Relaxed structures: P-3m1 SrZn2P2(10-11) on P63mc ZnO(10-10)

2 cells of SrZn2P2(10-11) on 4 of ZnO(10-10), with [2-1-1-3] along [2-42-3]; the film is strained by +4.2% and +0.4% in the plane and −0.7% along its normal. The learned potential PET-MAD placed the film on the substrate, for up to three pairs of terminations. DFT then relaxed up to 6 Å on each side of the interface, with the rest of the substrate held and the rest of the film rigid, and the same atoms of each slab alone.

The interface (64 O, 28 P, 14 Sr and 92 Zn atoms), relaxed in r2SCAN+rVV10:
198
Lattice="6.4641 5.2019 0 -6.4641 5.2019 0 0 0 56" pbc="T T F"
O -1.619 3.217 6.988
O 1.613 3.217 6.988
O -1.619 8.418 6.988
O 1.613 8.418 6.988
Zn -4.855 5.027 7.311
Zn -1.623 5.027 7.311
Zn 1.609 5.027 7.311
Zn 4.841 5.027 7.311
Zn -3.235 2.608 7.79
Zn -0.003 2.608 7.79
Zn 3.229 2.608 7.79
Zn -0.003 7.809 7.79
O -0.007 0.644 7.916
O -3.239 5.846 7.916
O -0.007 5.845 7.916
O 3.225 5.846 7.916
O -3.233 3.234 9.746
O -0.001 3.234 9.746
O 3.231 3.235 9.746
O -0.001 8.436 9.746
Zn -3.234 5.194 9.819
Zn -0.002 5.194 9.819
Zn 3.231 5.194 9.819
Zn -0.002 10.396 9.819
Zn -1.617 2.624 10.663
Zn 1.615 2.624 10.663
O -4.849 5.846 10.695
O -1.617 5.846 10.695
O 1.615 5.846 10.695
O 4.847 5.846 10.695
Zn -1.617 7.826 10.663
Zn 1.615 7.826 10.663
O -1.616 3.228 12.549
O 1.616 3.228 12.549
Zn -4.848 5.204 12.549
Zn -1.616 5.204 12.549
Zn 1.616 5.204 12.549
Zn 4.848 5.204 12.549
O -1.616 8.43 12.549
O 1.616 8.43 12.549
O 0 0.627 13.482
Zn -3.232 2.603 13.482
Zn 0 2.603 13.482
Zn 3.232 2.603 13.482
O -3.232 5.829 13.482
O 0 5.829 13.482
O 3.232 5.829 13.482
Zn 0 7.805 13.482
Zn 0 0.002 15.348
O -3.232 3.228 15.348
O 0 3.228 15.348
O 3.232 3.228 15.348
Zn -3.232 5.204 15.348
Zn 0 5.204 15.348
Zn 3.232 5.204 15.348
O 0 8.43 15.348
Zn -1.616 2.603 16.281
Zn 1.616 2.603 16.281
O -4.848 5.829 16.281
O -1.616 5.829 16.281
O 1.616 5.829 16.281
O 4.848 5.829 16.281
Zn -1.616 7.805 16.281
Zn 1.616 7.805 16.281
O -1.616 3.228 18.147
O 1.616 3.228 18.147
Zn -4.848 5.204 18.147
Zn -1.616 5.204 18.147
Zn 1.616 5.204 18.147
Zn 4.848 5.204 18.147
O -1.616 8.43 18.147
O 1.616 8.43 18.147
O 0 0.627 19.08
Zn -3.232 2.603 19.08
Zn 0 2.603 19.08
Zn 3.232 2.603 19.08
O -3.232 5.829 19.08
O 0 5.829 19.08
O 3.232 5.829 19.08
Zn 0 7.805 19.08
Zn 0 0.002 20.946
O -3.232 3.228 20.946
O 0 3.228 20.946
O 3.232 3.228 20.946
Zn -3.232 5.204 20.946
Zn 0 5.204 20.946
Zn 3.232 5.204 20.946
O 0 8.43 20.946
Zn -1.616 2.603 21.879
Zn 1.616 2.603 21.879
O -4.848 5.829 21.879
O -1.616 5.829 21.879
O 1.616 5.829 21.879
O 4.848 5.829 21.879
Zn -1.616 7.805 21.879
Zn 1.616 7.805 21.879
O 1.564 3.23 23.741
Zn -4.824 5.212 23.743
Zn -1.617 5.179 23.721
Zn 1.636 5.199 23.748
Zn 4.833 5.213 23.749
O 1.668 8.439 23.72
O -1.639 3.208 23.771
O -1.642 8.426 23.762
Zn 0.05 7.793 24.55
O 0.009 0.644 24.613
Zn 3.159 2.623 24.646
O -0.004 5.828 24.636
Zn -0.03 2.607 24.727
O 3.23 5.763 24.736
O -3.203 5.855 24.651
Zn 3.223 7.731 24.71
O 0.054 8.444 26.422
Zn -0.003 0.01 26.473
Zn -3.123 5.117 26.48
Zn 0.011 5.237 26.504
O -3.341 3.152 26.562
O 3.091 3.229 26.589
O 0.029 3.25 26.613
Zn 3.248 5.262 26.706
Zn -1.627 7.769 26.839
O -4.777 5.572 27.328
O 4.934 6.04 27.345
O -1.605 5.971 27.428
Zn 1.555 2.322 27.52
Zn -1.68 2.848 27.536
O 1.572 5.769 27.507
Zn 1.507 7.721 27.61
Zn -4.469 4.692 29.237
Zn -1.09 1.062 29.279
Sr 0.902 4.728 29.619
P -2.212 3.814 29.703
Sr -2.286 6.938 29.782
P 1.105 1.632 29.862
P 0.794 7.831 29.977
P 3.865 4.833 30.227
Zn 3.092 7.207 30.843
Zn -0.338 9.668 31.018
Zn -1.781 4.284 32.132
Zn 1.456 1.857 32.22
P -2.697 6.525 32.846
P 0.512 4.003 32.879
Sr 0.333 7.087 33.028
Sr 3.513 4.491 33.107
P -6.318 5.112 33.233
P 3.335 7.655 33.237
Zn -4.015 4.67 33.946
Zn -0.823 2.098 33.956
Zn 0.823 4.31 35.272
Zn -2.409 6.911 35.272
P 3.139 3.942 36.011
P -0.093 6.543 36.011
Sr 2.924 7.106 36.18
Sr -0.308 9.707 36.18
P -0.522 2.465 36.35
P -3.754 5.066 36.35
Zn 1.792 2.098 37.089
Zn -1.44 4.699 37.089
Zn 3.401 4.3 38.405
Zn 0.169 6.901 38.405
P 2.485 6.533 39.144
P -0.747 9.134 39.144
Sr -0.962 1.894 39.312
Sr -4.194 4.495 39.312
P 2.056 2.455 39.482
P -1.176 5.056 39.482
Zn 1.138 4.689 40.221
Zn -2.094 7.29 40.221
Zn 2.747 6.891 41.537
Zn -0.485 9.492 41.537
P -1.401 1.322 42.276
P -4.633 3.923 42.276
Sr 1.617 1.885 42.445
Sr -1.615 4.486 42.445
P 1.402 5.046 42.614
P -1.83 7.647 42.614
Zn 3.717 4.68 43.353
Zn 0.485 7.281 43.353
Zn -1.138 1.68 44.669
Zn -4.37 4.281 44.669
P 1.191 1.304 45.364
P -2.041 3.905 45.364
Sr 0.981 4.472 45.558
Sr -2.251 7.073 45.558
P 3.996 5.03 45.762
P 0.764 7.631 45.762
Zn 3.097 7.271 46.469
Zn -0.135 9.872 46.469
Zn 1.587 1.801 47.685
Zn -1.646 4.402 47.685
P 0.594 3.926 48.567
P -2.638 6.527 48.567
Sr 3.594 4.497 48.743
Sr 0.362 7.098 48.743
P 3.361 7.633 48.88
P 0.129 10.234 48.88
Zn -0.771 2.06 49.029
Zn -4.003 4.661 49.029

The strained slab of P-3m1 SrZn2P2(10-11) alone (28 P, 14 Sr and 28 Zn atoms), relaxed in r2SCAN+rVV10:
70
Lattice="6.4641 5.2019 0 -6.4641 5.2019 0 0 0 33.6" pbc="T T F"
Zn -1.172 1.725 7.112
Zn -4.404 4.326 7.112
P 1.16 1.352 7.233
P -2.072 3.953 7.233
Sr 0.915 4.47 7.352
Sr -2.317 7.071 7.352
P 3.922 5.054 7.539
P 0.69 7.655 7.539
Zn 2.914 7.151 8.418
Zn -0.318 9.752 8.418
Zn 1.43 1.727 9.637
Zn -1.802 4.328 9.637
P 0.515 3.94 10.354
P -2.717 6.541 10.354
Sr 3.525 4.492 10.548
Sr 0.293 7.093 10.548
P 3.326 7.671 10.735
P 0.094 10.272 10.735
Zn -0.825 2.069 11.447
Zn -4.057 4.67 11.447
Zn 0.812 4.301 12.76
Zn -2.42 6.902 12.76
P 3.128 3.934 13.499
P -0.104 6.534 13.499
Sr 2.914 7.097 13.668
Sr -0.318 9.698 13.668
P -0.533 2.456 13.838
P -3.765 5.057 13.838
Zn 1.782 2.09 14.577
Zn -1.45 4.691 14.577
Zn 3.391 4.292 15.892
Zn 0.159 6.893 15.892
P 2.475 6.525 16.631
P -0.757 9.126 16.631
Sr -0.972 1.886 16.8
Sr -4.204 4.487 16.8
P 2.046 2.446 16.97
P -1.186 5.047 16.97
Zn 1.128 4.681 17.709
Zn -2.104 7.282 17.709
Zn 2.737 6.883 19.025
Zn -0.495 9.484 19.025
P -1.411 1.313 19.764
P -4.643 3.914 19.764
Sr 1.606 1.876 19.932
Sr -1.626 4.477 19.932
P 1.392 5.038 20.102
P -1.84 7.638 20.102
Zn 3.706 4.671 20.841
Zn 0.474 7.272 20.841
Zn -1.149 1.671 22.157
Zn -4.381 4.272 22.157
P 1.18 1.296 22.852
P -2.052 3.896 22.852
Sr 0.971 4.463 23.046
Sr -2.261 7.064 23.046
P 3.986 5.021 23.25
P 0.754 7.622 23.25
Zn 3.087 7.262 23.956
Zn -0.145 9.863 23.956
Zn 1.576 1.793 25.172
Zn -1.656 4.393 25.172
P 0.584 3.917 26.055
P -2.648 6.518 26.055
Sr 3.584 4.488 26.231
Sr 0.352 7.089 26.231
P 3.351 7.624 26.368
P 0.118 10.225 26.368
Zn -0.781 2.051 26.516
Zn -4.013 4.652 26.516
